Relaxed surfaces of PbGe13O28 (Cmmm)

Miller indices refer to the conventional cell with roughly a = 6.3 Å, b = 6.3 Å, c = 20.3 Å. A slab's termination, or an adsorbate's site, needn't be the most stable one. Unless it was free, the lattice is the bulk crystal's, which may come from another functional.

A (100) slab (52 Ge, 112 O and 4 Pb atoms), relaxed in r2SCAN+rVV10:
168
Lattice="6.2508 0 0 0 20.3807 0 0 0 26.3285" pbc="T T F"
O 0 0 7.001
O 0 3.056 7.102
O 0 17.325 7.102
O 0 5.892 7.206
O 0 8.758 7.21
O 0 11.623 7.21
O 0 14.489 7.206
Ge 0 1.54 8.048
Ge 0 18.841 8.048
O 1.91 1.72 8.187
O 4.341 1.72 8.187
O 1.91 18.661 8.187
O 4.341 18.661 8.187
Pb 3.125 0 8.345
Ge 0 4.447 8.267
O 1.964 4.493 8.337
O 4.287 4.493 8.337
Ge 0 7.323 8.278
Ge 0 10.19 8.279
Ge 0 13.058 8.278
Ge 0 15.934 8.267
O 1.964 15.888 8.337
O 4.287 15.888 8.337
O 1.966 7.337 8.367
O 4.285 7.337 8.367
O 1.966 10.19 8.37
O 4.285 10.19 8.37
O 1.966 13.044 8.367
O 4.285 13.044 8.367
Ge 3.125 3.077 8.618
Ge 3.125 17.304 8.618
Ge 3.125 5.915 8.661
Ge 3.125 8.764 8.666
Ge 3.125 11.617 8.666
Ge 3.125 14.466 8.661
O 0 0 9.313
O 0 3.013 9.591
O 0 5.895 9.644
O 0 8.758 9.648
O 0 11.622 9.648
O 0 14.485 9.644
O 0 17.368 9.591
O 3.125 3.01 10.404
O 3.125 17.371 10.404
O 3.125 0 10.456
O 3.125 5.883 10.457
O 3.125 8.755 10.462
O 3.125 11.626 10.462
O 3.125 14.498 10.457
Pb 0 0 11.393
Ge 0 3.05 11.451
Ge 0 5.898 11.487
Ge 0 8.759 11.491
Ge 0 11.622 11.491
Ge 0 14.482 11.487
Ge 0 17.33 11.451
O 1.282 1.667 11.562
O 4.969 1.667 11.562
O 1.224 4.461 11.581
O 5.026 4.461 11.581
O 1.225 7.324 11.598
O 5.026 7.324 11.598
O 1.225 10.19 11.598
O 5.026 10.19 11.598
O 1.225 13.057 11.598
O 5.026 13.057 11.598
O 1.224 15.92 11.581
O 5.026 15.92 11.581
O 1.282 18.714 11.562
O 4.969 18.714 11.562
Ge 3.125 1.528 11.67
Ge 3.125 4.424 11.709
Ge 3.125 7.312 11.715
Ge 3.125 10.19 11.715
Ge 3.125 13.068 11.715
Ge 3.125 15.957 11.709
Ge 3.125 18.853 11.67
O 3.125 0 12.77
O 3.125 2.989 12.868
O 3.125 5.872 12.873
O 3.125 8.753 12.876
O 3.125 11.628 12.876
O 3.125 14.508 12.873
O 3.125 17.392 12.868
O 0 2.989 13.461
O 0 5.872 13.455
O 0 8.753 13.452
O 0 11.628 13.452
O 0 14.508 13.455
O 0 17.392 13.461
O 0 0 13.558
Ge 0 4.424 14.619
Ge 0 7.312 14.614
Ge 0 10.19 14.614
Ge 0 13.068 14.614
Ge 0 15.957 14.619
Ge 0 1.528 14.659
O 1.901 4.461 14.747
O 4.35 4.461 14.747
O 1.9 7.324 14.73
O 4.35 7.324 14.73
O 1.9 10.19 14.731
O 4.35 10.19 14.731
O 1.9 13.057 14.73
O 4.35 13.057 14.73
O 1.901 15.92 14.747
O 4.35 15.92 14.747
Ge 0 18.853 14.659
O 1.844 1.667 14.767
O 4.407 1.667 14.767
Ge 3.125 5.898 14.841
Ge 3.125 8.759 14.838
Ge 3.125 11.622 14.838
Ge 3.125 14.482 14.841
O 1.844 18.714 14.767
O 4.407 18.714 14.767
Pb 3.125 0 14.935
Ge 3.125 3.05 14.877
Ge 3.125 17.33 14.877
O 0 0 15.873
O 0 3.01 15.924
O 0 5.883 15.872
O 0 8.755 15.866
O 0 11.626 15.866
O 0 14.498 15.872
O 0 17.371 15.924
O 3.125 3.013 16.738
O 3.125 5.895 16.684
O 3.125 8.758 16.68
O 3.125 11.622 16.68
O 3.125 14.485 16.684
O 3.125 17.368 16.738
O 3.125 0 17.015
Ge 0 3.077 17.711
Ge 0 5.915 17.668
Ge 0 8.764 17.663
Ge 0 11.617 17.663
Ge 0 14.466 17.668
Ge 0 17.304 17.711
Pb 0 0 17.984
O 1.161 4.493 17.991
O 5.09 4.493 17.991
O 1.16 7.337 17.961
O 5.091 7.337 17.961
O 1.16 10.19 17.959
Ge 3.125 10.19 18.05
O 5.091 10.19 17.959
O 1.16 13.044 17.961
O 5.091 13.044 17.961
O 1.161 15.888 17.991
O 5.09 15.888 17.991
O 1.216 1.72 18.141
O 5.035 1.72 18.141
Ge 3.125 4.447 18.061
Ge 3.125 7.323 18.051
Ge 3.125 13.058 18.051
Ge 3.125 15.934 18.061
O 1.216 18.661 18.141
O 5.035 18.661 18.141
Ge 3.125 1.54 18.28
Ge 3.125 18.841 18.28
O 3.125 5.892 19.122
O 3.125 8.758 19.118
O 3.125 11.623 19.118
O 3.125 14.489 19.122
O 3.125 3.056 19.226
O 3.125 17.325 19.226
O 3.125 0 19.328

A (110) slab (39 Ge, 84 O and 3 Pb atoms), relaxed in r2SCAN+rVV10 with the first 42 atoms held:
126
Lattice="4.4366 0 0 0 20.3807 0 0 0 27.2838" pbc="T T F"
O 1.361 3.04 11.646
O 1.361 17.341 11.646
O 1.454 0 11.739
O 1.37 5.905 11.655
O 1.37 8.762 11.655
O 1.37 11.618 11.655
O 1.37 14.476 11.655
Ge 2.235 1.591 12.514
Ge 2.235 4.47 12.514
Ge 2.235 7.333 12.514
Ge 2.235 10.19 12.514
Ge 2.235 13.048 12.514
Ge 2.235 15.911 12.514
Ge 2.235 18.789 12.514
O 3.016 0 13.289
O 3.109 3.04 13.381
O 3.1 5.905 13.372
O 3.1 8.762 13.372
O 3.1 11.618 13.372
O 3.1 14.476 13.372
O 3.109 17.341 13.381
O 0.932 1.693 13.827
O 0.932 18.688 13.827
O 0.888 4.492 13.871
O 0.886 7.339 13.872
O 0.886 10.19 13.872
O 0.886 13.042 13.872
O 0.888 15.889 13.871
Pb 0.033 0 14.732
Ge 0.033 3.074 14.732
Ge 0.033 5.916 14.732
Ge 0.033 8.765 14.732
Ge 0.033 11.616 14.732
Ge 0.033 14.464 14.732
Ge 0.033 17.307 14.732
O 3.571 1.693 15.637
O 3.615 4.492 15.593
O 3.617 7.339 15.591
O 3.617 10.19 15.591
O 3.617 13.042 15.591
O 3.615 15.889 15.593
O 3.571 18.688 15.637
O 1.239 0 7.11
O 1.63 2.975 7.062
O 1.666 5.842 7.143
O 1.641 8.743 7.148
O 1.641 11.638 7.148
O 1.666 14.539 7.143
O 1.63 17.405 7.062
Ge 1.955 1.47 7.942
Ge 1.955 18.91 7.942
Ge 2.191 4.409 8.123
Ge 2.168 7.303 8.118
Ge 2.161 10.19 8.117
Ge 2.168 13.077 8.118
Ge 2.191 15.972 8.123
O 3.063 0 8.573
O 3.242 3.035 8.845
O 3.242 17.346 8.845
O 3.244 5.905 8.899
O 3.239 8.76 8.892
O 3.239 11.621 8.892
O 3.244 14.475 8.899
O 0.961 1.659 9.432
O 0.961 18.722 9.432
O 0.945 4.475 9.472
O 0.943 7.332 9.486
O 0.939 10.19 9.487
O 0.943 13.049 9.486
O 0.945 15.905 9.472
Pb 4.343 0 10.272
Ge 0.001 3.076 10.274
Ge 0.019 5.915 10.305
Ge 0.014 8.764 10.304
Ge 0.014 11.617 10.304
Ge 0.019 14.465 10.305
Ge 0.001 17.305 10.274
O 3.531 1.697 11.184
O 3.593 4.488 11.152
O 3.597 7.338 11.162
O 3.595 10.19 11.16
O 3.597 13.043 11.162
O 3.593 15.893 11.152
O 3.531 18.684 11.184
O 1.389 3.004 16.121
O 1.398 5.893 16.081
O 1.396 8.759 16.077
O 1.396 11.622 16.077
O 1.398 14.488 16.081
O 1.389 17.376 16.121
O 1.522 0 16.208
Ge 2.258 4.444 16.933
Ge 2.249 7.323 16.929
Ge 2.247 10.19 16.928
Ge 2.249 13.058 16.929
Ge 2.258 15.937 16.933
Ge 2.304 1.538 17.013
Ge 2.304 18.843 17.013
O 3.176 5.901 17.745
O 3.164 8.762 17.746
O 3.164 11.619 17.746
O 3.176 14.48 17.745
O 3.181 0 17.798
O 3.207 3.029 17.795
O 3.207 17.351 17.795
O 1.032 7.339 18.347
O 1.026 10.19 18.344
O 1.032 13.042 18.347
O 1.113 1.657 18.423
O 1.06 4.493 18.356
O 1.06 15.887 18.356
O 1.113 18.724 18.423
Ge 0.012 3.101 19.135
Ge 4.39 5.938 19.119
Ge 4.381 8.772 19.118
Ge 4.381 11.608 19.118
Ge 4.39 14.443 19.119
Ge 0.012 17.279 19.135
Pb 0.064 0 19.481
O 3.893 4.528 20.105
O 3.856 7.357 20.093
O 3.855 10.19 20.094
O 3.856 13.023 20.093
O 3.893 15.852 20.105
O 3.925 1.822 20.314
O 3.925 18.559 20.314

A (010) slab (52 Ge, 112 O and 4 Pb atoms), relaxed in r2SCAN+rVV10:
168
Lattice="6.2977 0 0 0 20.3807 0 0 0 26.3475" pbc="T T F"
O 0 1.813 6.978
O 0 18.568 6.978
O 0 4.488 7.219
O 0 7.336 7.216
O 0 10.19 7.215
O 0 13.045 7.216
O 0 15.893 7.219
Pb 0 0 7.871
O 1.985 2.986 8.349
O 4.312 2.986 8.349
Ge 0 3.058 8.293
Ge 0 5.91 8.29
Ge 0 8.763 8.287
Ge 0 11.618 8.287
Ge 0 14.471 8.29
Ge 0 17.323 8.293
O 1.985 17.394 8.349
O 4.312 17.394 8.349
O 2.043 0 8.436
O 4.255 0 8.436
O 1.985 5.883 8.368
O 4.313 5.883 8.368
O 1.984 8.756 8.374
O 4.313 8.756 8.374
O 1.984 11.625 8.374
O 4.313 11.625 8.374
O 1.985 14.497 8.368
O 4.313 14.497 8.368
Ge 3.149 4.435 8.649
Ge 3.149 15.946 8.649
Ge 3.149 1.531 8.686
Ge 3.149 7.317 8.659
Ge 3.149 10.19 8.662
Ge 3.149 13.064 8.659
Ge 3.149 18.849 8.686
O 0 1.626 9.583
O 0 4.477 9.649
O 0 15.904 9.649
O 0 18.755 9.583
O 0 7.328 9.652
O 0 10.19 9.651
O 0 13.052 9.652
O 3.149 1.645 10.448
O 3.149 18.736 10.448
O 3.149 4.474 10.451
O 3.149 7.328 10.462
O 3.149 10.19 10.464
O 3.149 13.053 10.462
O 3.149 15.907 10.451
Ge 0 1.573 11.396
Ge 0 18.807 11.396
O 1.241 3.022 11.547
O 5.057 3.022 11.547
Ge 0 4.453 11.496
Ge 0 7.323 11.501
Ge 0 10.19 11.499
Ge 0 13.058 11.501
Ge 0 15.928 11.496
O 1.241 17.359 11.547
O 5.057 17.359 11.547
O 1.112 0 11.565
O 5.186 0 11.565
O 1.231 5.891 11.602
O 5.067 5.891 11.602
O 1.231 8.758 11.602
O 5.067 8.758 11.602
O 1.231 11.623 11.602
O 5.067 11.623 11.602
O 1.231 14.49 11.602
O 5.067 14.49 11.602
Ge 3.149 3.048 11.706
Ge 3.149 5.9 11.711
Ge 3.149 8.759 11.715
Ge 3.149 11.621 11.715
Ge 3.149 14.481 11.711
Ge 3.149 17.332 11.706
Pb 3.149 0 11.881
O 3.149 4.47 12.879
O 3.149 7.328 12.879
O 3.149 10.19 12.881
O 3.149 13.052 12.879
O 3.149 15.911 12.879
O 3.149 1.727 13.01
O 3.149 18.653 13.01
O 0 1.727 13.337
O 0 18.653 13.337
O 0 4.47 13.468
O 0 7.328 13.468
O 0 10.19 13.467
O 0 13.052 13.468
O 0 15.911 13.468
Pb 0 0 14.467
Ge 0 3.048 14.641
Ge 0 5.9 14.636
Ge 0 8.759 14.632
Ge 0 11.621 14.632
Ge 0 14.481 14.636
Ge 0 17.332 14.641
O 1.918 5.891 14.745
O 4.38 5.891 14.745
O 1.918 8.758 14.746
O 4.38 8.758 14.746
O 1.918 11.623 14.746
O 4.38 11.623 14.746
O 1.918 14.49 14.745
O 4.38 14.49 14.745
O 2.037 0 14.782
O 4.261 0 14.782
O 1.908 3.022 14.801
O 4.39 3.022 14.801
Ge 3.149 7.323 14.847
Ge 3.149 10.19 14.849
Ge 3.149 13.058 14.847
O 1.908 17.359 14.801
O 4.39 17.359 14.801
Ge 3.149 4.453 14.852
Ge 3.149 15.928 14.852
Ge 3.149 1.573 14.952
Ge 3.149 18.807 14.952
O 0 1.645 15.899
O 0 4.474 15.897
O 0 7.328 15.886
O 0 10.19 15.884
O 0 13.053 15.886
O 0 15.907 15.897
O 0 18.736 15.899
O 3.149 4.477 16.699
O 3.149 7.328 16.695
O 3.149 10.19 16.696
O 3.149 13.052 16.695
O 3.149 15.904 16.699
O 3.149 1.626 16.765
O 3.149 18.755 16.765
Ge 0 1.531 17.661
Ge 0 4.435 17.698
Ge 0 7.317 17.689
Ge 0 10.19 17.686
Ge 0 13.064 17.689
Ge 0 15.946 17.698
Ge 0 18.849 17.661
O 1.106 0 17.911
O 5.192 0 17.911
O 1.163 2.986 17.999
O 5.134 2.986 17.999
O 1.164 5.883 17.98
O 5.134 5.883 17.98
O 1.165 8.756 17.973
O 5.133 8.756 17.973
O 1.165 11.625 17.973
O 5.133 11.625 17.973
O 1.164 14.497 17.98
O 5.134 14.497 17.98
O 1.163 17.394 17.999
O 5.134 17.394 17.999
Ge 3.149 3.058 18.054
Ge 3.149 5.91 18.057
Ge 3.149 8.763 18.06
Ge 3.149 11.618 18.06
Ge 3.149 14.471 18.057
Ge 3.149 17.323 18.054
Pb 3.149 0 18.477
O 3.149 4.488 19.128
O 3.149 7.336 19.132
O 3.149 10.19 19.133
O 3.149 13.045 19.132
O 3.149 15.893 19.128
O 3.149 1.813 19.37
O 3.149 18.568 19.37

A (101) slab (52 Ge, 112 O and 4 Pb atoms), relaxed in r2SCAN+rVV10:
168
Lattice="6.2508 0 0 0 21.3315 0 0 0 30.0198" pbc="T T F"
O 0 6.333 7.131
O 1.841 4.867 7.594
O 4.41 4.867 7.594
Ge 0 4.692 7.924
O 0 2.975 7.953
O 0 9.012 8.044
Ge 3.125 5.784 8.435
O 1.959 7.308 8.68
O 4.292 7.308 8.68
Ge 0 7.351 8.697
O 0 11.689 8.912
Ge 3.125 8.512 9.408
O 0 5.581 9.517
Ge 0 10.015 9.52
O 1.964 9.967 9.579
O 4.287 9.967 9.579
O 0 14.365 9.788
Pb 0 1.7 9.92
O 3.125 5.221 10.169
Ge 3.125 11.203 10.305
O 0 8.214 10.375
Ge 0 12.687 10.386
O 1.964 12.646 10.457
O 4.286 12.646 10.457
O 1.284 3.489 10.712
O 4.967 3.489 10.712
O 0 17.046 10.652
Ge 3.125 3.451 11.016
O 3.125 7.927 11.113
O 3.125 1.689 11.192
Ge 0 4.758 11.219
O 0 10.897 11.234
Ge 3.125 13.893 11.181
O 1.964 15.329 11.332
O 4.287 15.329 11.332
Ge 0 15.369 11.262
O 0 19.751 11.493
O 1.223 6.165 11.758
Ge 3.125 6.157 11.819
O 5.028 6.165 11.758
O 3.125 10.628 12.006
Ge 0 7.541 12.107
O 0 13.593 12.111
Ge 3.125 16.573 12.066
Ge 0 18.056 12.124
O 1.962 18.004 12.187
O 4.289 18.004 12.187
O 0 1.192 12.317
O 3.125 4.437 12.537
O 1.222 8.897 12.642
O 5.028 8.897 12.642
Ge 3.125 8.864 12.749
O 3.125 13.341 12.888
Ge 3.125 19.255 12.922
O 1.899 20.61 12.926
O 4.352 20.61 12.926
O 0 4.138 13.04
Ge 0 10.282 12.985
O 0 16.296 12.989
Ge 0 20.763 13.022
Pb 3.125 0.977 13.205
O 3.125 7.14 13.401
O 1.223 11.621 13.52
O 5.028 11.621 13.52
Ge 3.125 11.591 13.635
Ge 0 2.306 13.788
O 3.125 16.062 13.78
O 0 19.009 13.849
O 1.853 2.521 13.891
O 4.398 2.521 13.891
Ge 0 13.009 13.87
O 0 6.931 13.952
O 3.125 9.866 14.297
Ge 3.125 3.812 14.402
O 1.223 14.342 14.405
O 5.028 14.342 14.405
Ge 3.125 14.327 14.522
O 0 0.559 14.606
Ge 0 5.176 14.572
O 3.125 18.791 14.639
O 1.9 5.195 14.74
O 4.35 5.195 14.74
O 0 9.668 14.841
Ge 0 15.729 14.763
O 3.125 12.593 15.179
Ge 3.125 6.532 15.256
O 1.225 17.066 15.279
O 5.026 17.066 15.279
O 3.125 0.371 15.414
O 0 3.47 15.38
Ge 3.125 17.086 15.448
Ge 0 7.934 15.498
O 1.902 7.92 15.615
O 4.348 7.92 15.615
Ge 0 18.449 15.618
O 0 12.395 15.723
Ge 3.125 9.252 16.15
O 3.125 15.33 16.067
O 1.273 19.74 16.129
O 4.978 19.74 16.129
O 3.125 3.252 16.171
O 0 6.199 16.239
Ge 3.125 19.955 16.232
Ge 0 10.67 16.385
O 1.903 10.641 16.5
O 4.348 10.641 16.5
O 0 15.121 16.618
Pb 0 21.284 16.815
Ge 3.125 1.498 16.998
O 3.125 5.965 17.03
Ge 3.125 11.979 17.035
O 3.125 18.123 16.98
O 1.227 1.651 17.094
O 5.024 1.651 17.094
Ge 0 3.007 17.098
O 0 8.92 17.132
Ge 0 13.397 17.271
O 1.903 13.364 17.378
O 4.348 13.364 17.378
O 0 17.824 17.482
O 3.125 21.069 17.703
O 1.164 4.257 17.833
O 5.087 4.257 17.833
Ge 3.125 4.206 17.896
O 3.125 8.668 17.908
Ge 3.125 14.72 17.913
Ge 0 5.688 17.954
O 0 11.634 18.014
Ge 0 16.104 18.201
O 1.902 16.097 18.262
O 4.348 16.097 18.262
O 3.125 2.51 18.527
O 1.162 6.932 18.688
O 5.089 6.932 18.688
Ge 3.125 6.893 18.758
Ge 0 8.368 18.838
O 3.125 11.364 18.786
Ge 3.125 17.503 18.8
O 0 20.572 18.827
O 0 14.334 18.907
Ge 0 18.81 19.003
O 1.841 18.772 19.308
O 4.41 18.772 19.308
O 3.125 5.215 19.368
O 1.161 9.615 19.563
Ge 3.125 9.574 19.634
O 5.09 9.615 19.563
O 3.125 14.047 19.645
Ge 0 11.058 19.715
O 0 17.04 19.851
Pb 3.125 20.561 20.1
O 3.125 7.896 20.232
O 1.162 12.295 20.441
O 5.089 12.295 20.441
Ge 3.125 12.246 20.5
O 3.125 16.681 20.502
Ge 0 13.749 20.612
O 3.125 10.572 21.108
Ge 3.125 14.91 21.323
O 1.167 14.953 21.34
O 5.084 14.953 21.34
Ge 0 16.477 21.585
O 3.125 13.25 21.975
Ge 3.125 17.569 22.095
O 3.125 19.287 22.067
O 1.284 17.394 22.425
O 4.966 17.394 22.425
O 3.125 15.928 22.888

A (100) slab (78 Ge, 168 O and 6 Pb atoms), relaxed in r2SCAN+rVV10 with the first 84 atoms held:
252
Lattice="6.2508 0 0 0 20.3807 0 0 0 32.6262" pbc="T T F"
O 0 3.04 13.508
O 0 5.905 13.52
O 0 8.762 13.52
O 0 11.618 13.52
O 0 14.476 13.52
O 0 17.341 13.508
O 0 0 13.638
Pb 3.125 0 14.739
Ge 0 1.591 14.739
O 1.85 1.693 14.739
O 4.401 1.693 14.739
Ge 3.125 3.074 14.739
Ge 0 4.47 14.739
O 1.912 4.492 14.739
O 4.338 4.492 14.739
Ge 3.125 5.916 14.739
Ge 0 7.333 14.739
O 1.914 7.339 14.739
O 4.336 7.339 14.739
Ge 3.125 8.765 14.739
Ge 0 10.19 14.739
O 1.914 10.19 14.739
O 4.336 10.19 14.739
Ge 3.125 11.616 14.739
Ge 0 13.048 14.739
O 1.914 13.042 14.739
O 4.336 13.042 14.739
Ge 3.125 14.464 14.739
Ge 0 15.911 14.739
O 1.912 15.889 14.739
O 4.338 15.889 14.739
Ge 3.125 17.307 14.739
O 1.85 18.688 14.739
O 4.401 18.688 14.739
Ge 0 18.789 14.739
O 0 0 15.839
O 0 3.04 15.97
O 0 5.905 15.958
O 0 8.762 15.958
O 0 11.618 15.958
O 0 14.476 15.958
O 0 17.341 15.97
O 3.125 3.04 16.657
O 3.125 5.905 16.669
O 3.125 8.762 16.668
O 3.125 11.618 16.668
O 3.125 14.476 16.669
O 3.125 17.341 16.657
O 3.125 0 16.787
Pb 0 0 17.888
Ge 3.125 1.591 17.888
O 1.276 1.693 17.888
O 4.975 1.693 17.888
Ge 0 3.074 17.888
O 1.213 4.492 17.888
Ge 3.125 4.47 17.888
O 5.038 4.492 17.888
Ge 0 5.916 17.888
O 1.211 7.339 17.888
Ge 3.125 7.333 17.888
O 5.04 7.339 17.888
Ge 0 8.765 17.888
O 1.211 10.19 17.888
Ge 3.125 10.19 17.888
O 5.04 10.19 17.888
Ge 0 11.616 17.888
O 1.211 13.042 17.888
Ge 3.125 13.048 17.888
O 5.04 13.042 17.888
Ge 0 14.464 17.888
O 1.213 15.889 17.888
Ge 3.125 15.911 17.888
O 5.038 15.889 17.888
Ge 0 17.307 17.888
O 1.276 18.688 17.888
O 4.975 18.688 17.888
Ge 3.125 18.789 17.888
O 3.125 0 18.988
O 3.125 3.04 19.119
O 3.125 5.905 19.107
O 3.125 8.762 19.107
O 3.125 11.618 19.107
O 3.125 14.476 19.107
O 3.125 17.341 19.119
O 0 0 7.073
O 0 3.055 7.146
O 0 17.325 7.146
O 0 5.898 7.24
O 0 8.76 7.249
O 0 11.621 7.249
O 0 14.482 7.24
Ge 0 1.547 8.118
Ge 0 18.834 8.118
O 1.911 1.726 8.187
O 4.339 1.726 8.187
O 1.911 18.655 8.187
O 4.339 18.655 8.187
Pb 3.125 0 8.28
Ge 0 4.455 8.301
O 1.965 4.499 8.332
O 4.286 4.499 8.332
Ge 0 7.326 8.319
Ge 0 10.19 8.323
Ge 0 13.055 8.319
Ge 0 15.926 8.301
O 1.965 15.882 8.332
O 4.286 15.882 8.332
O 1.966 7.34 8.365
O 4.285 7.34 8.365
O 1.966 10.19 8.369
O 4.284 10.19 8.369
O 1.966 13.04 8.365
O 4.285 13.04 8.365
Ge 3.125 3.083 8.59
Ge 3.125 5.92 8.641
Ge 3.125 8.766 8.647
Ge 3.125 11.615 8.647
Ge 3.125 14.461 8.641
Ge 3.125 17.297 8.59
O 0 0 9.392
O 0 3.019 9.629
O 0 17.362 9.629
O 0 5.903 9.683
O 0 8.762 9.692
O 0 11.619 9.692
O 0 14.478 9.683
O 3.125 0 10.39
O 3.125 3.026 10.379
O 3.125 5.892 10.439
O 3.125 8.759 10.446
O 3.125 11.622 10.446
O 3.125 14.489 10.439
O 3.125 17.355 10.379
Pb 0 0 11.492
Ge 0 3.064 11.514
Ge 0 17.317 11.514
Ge 3.125 1.541 11.585
O 1.288 1.679 11.575
O 4.963 1.679 11.575
O 1.229 4.477 11.599
O 5.021 4.477 11.599
Ge 0 5.91 11.551
O 1.23 7.333 11.622
O 5.021 7.333 11.622
Ge 0 8.763 11.557
O 1.23 10.19 11.625
O 5.021 10.19 11.625
Ge 0 11.618 11.557
O 1.23 13.048 11.622
O 5.021 13.048 11.622
Ge 0 14.47 11.551
O 1.229 15.904 11.599
O 5.021 15.904 11.599
O 1.288 18.702 11.575
O 4.963 18.702 11.575
Ge 3.125 18.84 11.585
Ge 3.125 4.44 11.675
Ge 3.125 7.321 11.68
Ge 3.125 10.19 11.683
Ge 3.125 13.059 11.68
Ge 3.125 15.94 11.675
O 3.125 0 12.664
O 3.125 3.005 12.825
O 3.125 5.889 12.842
O 3.125 8.758 12.848
O 3.125 11.623 12.848
O 3.125 14.492 12.842
O 3.125 17.376 12.825
O 0 3.005 19.801
O 0 5.889 19.785
O 0 8.758 19.779
O 0 11.623 19.779
O 0 14.492 19.785
O 0 17.376 19.801
O 0 0 19.962
Ge 0 7.321 20.946
Ge 0 10.19 20.943
Ge 0 13.059 20.946
Ge 0 1.541 21.041
Ge 0 4.44 20.951
O 1.896 4.477 21.027
O 4.355 4.477 21.027
O 1.895 7.333 21.004
O 4.355 7.333 21.004
O 1.895 10.19 21.002
O 4.355 10.19 21.002
O 1.895 13.048 21.004
O 4.355 13.048 21.004
Ge 0 15.94 20.951
O 1.896 15.904 21.027
O 4.355 15.904 21.027
Ge 0 18.84 21.041
Pb 3.125 0 21.134
O 1.837 1.679 21.052
O 4.413 1.679 21.052
Ge 3.125 3.064 21.112
Ge 3.125 5.91 21.075
Ge 3.125 8.763 21.069
Ge 3.125 11.618 21.069
Ge 3.125 14.47 21.075
Ge 3.125 17.317 21.112
O 1.837 18.702 21.052
O 4.413 18.702 21.052
O 0 0 22.237
O 0 3.026 22.248
O 0 5.892 22.187
O 0 8.759 22.18
O 0 11.622 22.18
O 0 14.489 22.187
O 0 17.355 22.248
O 3.125 5.903 22.943
O 3.125 8.762 22.934
O 3.125 11.619 22.934
O 3.125 14.478 22.943
O 3.125 3.019 22.997
O 3.125 17.362 22.997
O 3.125 0 23.234
Ge 0 3.083 24.036
Ge 0 5.92 23.985
Ge 0 8.766 23.979
Ge 0 11.615 23.979
Ge 0 14.461 23.985
Ge 0 17.297 24.036
Pb 0 0 24.346
O 1.161 4.499 24.294
Ge 3.125 4.455 24.325
O 5.09 4.499 24.294
O 1.159 7.34 24.261
Ge 3.125 7.326 24.307
O 5.092 7.34 24.261
O 1.159 10.19 24.258
Ge 3.125 10.19 24.303
O 5.092 10.19 24.258
O 1.159 13.04 24.261
O 5.092 13.04 24.261
Ge 3.125 13.055 24.307
O 1.161 15.882 24.294
Ge 3.125 15.926 24.325
O 5.09 15.882 24.294
O 1.214 1.726 24.439
O 5.037 1.726 24.439
O 1.214 18.655 24.439
O 5.037 18.655 24.439
Ge 3.125 1.547 24.508
Ge 3.125 18.834 24.508
O 3.125 5.898 25.386
O 3.125 8.76 25.377
O 3.125 11.621 25.377
O 3.125 14.482 25.386
O 3.125 3.055 25.48
O 3.125 17.325 25.48
O 3.125 0 25.554
